Relaxed structures: Fm-3m Pt(100) on P63/mcm Mn5Ge3(10-10)

9 cells of Pt(100) on 2 of Mn5Ge3(10-10), with [02-1] along [1-213]; the film is strained by +4.6% and −2.1% in the plane and −2.2% along its normal. The learned potential PET-MAD placed the film on the substrate, for up to three pairs of terminations. DFT then relaxed up to 6 Å on each side of the interface, with the rest of the substrate held and the rest of the film rigid, and the same atoms of each slab alone.

The interface (Ge24Mn40Pt54), relaxed in r2SCAN+rVV10:
118
Lattice="4.9807 7.1657 0 -4.9807 7.1657 0 0 0 35.84" pbc="T T F"
Ge 1.245 2.168 6.667
Ge -1.245 4.997 6.667
Ge 1.245 9.334 6.667
Ge -1.245 12.163 6.667
Mn 0 0 7.049
Mn -2.49 7.166 7.049
Mn 0 7.166 7.049
Mn 2.49 7.166 7.049
Mn -1.245 2.718 7.62
Mn 1.245 4.447 7.62
Mn -1.245 9.884 7.62
Mn 1.245 11.613 7.62
Mn 1.245 1.854 9.117
Mn -1.245 5.312 9.117
Ge -3.735 6.412 9.117
Ge 1.245 6.412 9.117
Ge -1.245 7.919 9.117
Ge 3.735 7.919 9.117
Mn 1.245 9.019 9.117
Mn -1.245 12.478 9.117
Mn -1.245 2.718 10.615
Mn 1.245 4.447 10.615
Mn -1.245 9.884 10.615
Mn 1.245 11.613 10.615
Mn 0 0 11.186
Mn -2.49 7.166 11.186
Mn 0 7.166 11.186
Mn 2.49 7.166 11.186
Ge 1.245 2.168 11.568
Ge -1.245 4.997 11.568
Ge 1.245 9.334 11.568
Ge -1.245 12.163 11.568
Ge 1.232 5.739 12.911
Ge -3.742 5.764 12.895
Ge -1.238 8.571 12.914
Ge 3.752 8.59 12.907
Mn -2.481 3.597 13.22
Mn 2.481 3.568 13.231
Mn 0 10.75 13.232
Mn 0.002 3.58 13.351
Mn 3.709 6.303 13.805
Mn 1.265 8.033 13.779
Mn -1.254 6.287 13.855
Mn -3.712 8.042 13.863
Ge 1.332 10.029 15.248
Ge -1.335 11.463 15.256
Mn -1.141 1.672 15.422
Ge 1.333 2.817 15.401
Ge -1.329 4.335 15.388
Mn 1.143 5.462 15.432
Mn -3.779 5.577 15.384
Mn -1.182 8.768 15.439
Mn 1.362 8.003 16.591
Mn 3.631 6.259 16.681
Mn -1.378 6.261 16.962
Mn -3.558 8.158 17.092
Mn 0.016 10.787 17.14
Mn -0.019 3.543 17.43
Mn 2.393 10.634 17.544
Mn -2.394 10.863 17.629
Ge -3.997 5.768 17.829
Ge 1.157 5.898 17.923
Ge 3.716 8.405 17.89
Ge -0.836 8.605 17.944
Pt 1.53 8.384 19.243
Pt 3.247 5.822 19.319
Pt -0.627 6.672 19.488
Pt -4.582 7.488 19.483
Pt -2.484 9.129 19.607
Pt -0.135 10.677 19.589
Pt -1.214 2.807 19.72
Pt 1.024 4.24 19.723
Pt -2.732 5.008 19.676
Pt 1.295 6.33 21.536
Pt -2.601 7.089 21.514
Pt 3.465 7.85 21.515
Pt -0.368 8.646 21.517
Pt 0.145 12.68 21.509
Pt 0.717 2.271 21.624
Pt -0.921 4.734 21.644
Pt 1.805 10.225 21.596
Pt -2.023 11.085 21.602
Pt -1.22 2.694 23.496
Pt 1.011 4.302 23.501
Pt -2.892 5.108 23.478
Pt 3.215 5.899 23.474
Pt -0.667 6.706 23.487
Pt -4.532 7.463 23.479
Pt 1.556 8.268 23.48
Pt -2.308 9.058 23.483
Pt -0.106 10.664 23.48
Pt 0.724 2.306 25.377
Pt -0.936 4.694 25.377
Pt 1.277 6.287 25.377
Pt -2.597 7.083 25.377
Pt 3.491 7.879 25.377
Pt -0.383 8.675 25.377
Pt 1.831 10.268 25.377
Pt -2.043 11.064 25.377
Pt 0.17 12.656 25.377
Pt -1.212 2.703 27.294
Pt 1.001 4.295 27.294
Pt -2.873 5.091 27.294
Pt 3.215 5.887 27.294
Pt -0.659 6.684 27.294
Pt -4.533 7.48 27.294
Pt 1.554 8.276 27.294
Pt -2.319 9.072 27.294
Pt -0.106 10.665 27.294
Pt 0.723 2.305 29.165
Pt -0.937 4.693 29.165
Pt 1.277 6.286 29.165
Pt -2.597 7.082 29.165
Pt 3.49 7.878 29.165
Pt -0.384 8.674 29.165
Pt 1.83 10.267 29.165
Pt -2.044 11.063 29.165
Pt 0.17 12.655 29.165

The strained slab of Fm-3m Pt(100) alone (Pt54), relaxed in r2SCAN+rVV10:
54
Lattice="4.9807 7.1657 0 -4.9807 7.1657 0 0 0 23.04" pbc="T T F"
Pt -1.13 2.777 6.802
Pt 1.085 4.367 6.802
Pt -2.79 5.165 6.802
Pt 3.299 5.959 6.802
Pt -0.576 6.757 6.802
Pt -4.448 7.551 6.802
Pt 1.638 8.349 6.802
Pt -2.236 9.145 6.802
Pt -0.023 10.738 6.802
Pt 0.807 2.377 8.669
Pt -0.852 4.766 8.668
Pt 1.361 6.358 8.668
Pt -2.512 7.155 8.67
Pt 3.575 7.951 8.668
Pt -0.299 8.747 8.669
Pt 1.915 10.34 8.669
Pt -1.959 11.135 8.67
Pt 0.255 12.728 8.67
Pt -1.129 2.775 10.573
Pt 1.084 4.368 10.574
Pt -2.789 5.164 10.574
Pt 3.298 5.96 10.574
Pt -0.576 6.756 10.574
Pt -4.45 7.553 10.574
Pt 1.638 8.349 10.573
Pt -2.236 9.145 10.574
Pt -0.022 10.737 10.574
Pt 0.808 2.377 12.477
Pt -0.853 4.766 12.477
Pt 1.361 6.358 12.477
Pt -2.513 7.154 12.477
Pt 3.575 7.951 12.477
Pt -0.299 8.747 12.477
Pt 1.914 10.339 12.477
Pt -1.96 11.135 12.477
Pt 0.254 12.728 12.477
Pt -1.129 2.774 14.395
Pt 1.085 4.367 14.395
Pt -2.789 5.163 14.395
Pt 3.299 5.959 14.395
Pt -0.575 6.755 14.395
Pt -4.449 7.551 14.395
Pt 1.638 8.348 14.395
Pt -2.236 9.144 14.395
Pt -0.022 10.736 14.395
Pt 0.807 2.376 16.266
Pt -0.853 4.765 16.266
Pt 1.361 6.357 16.266
Pt -2.513 7.153 16.266
Pt 3.574 7.95 16.266
Pt -0.3 8.746 16.266
Pt 1.914 10.338 16.266
Pt -1.96 11.134 16.266
Pt 0.254 12.727 16.266
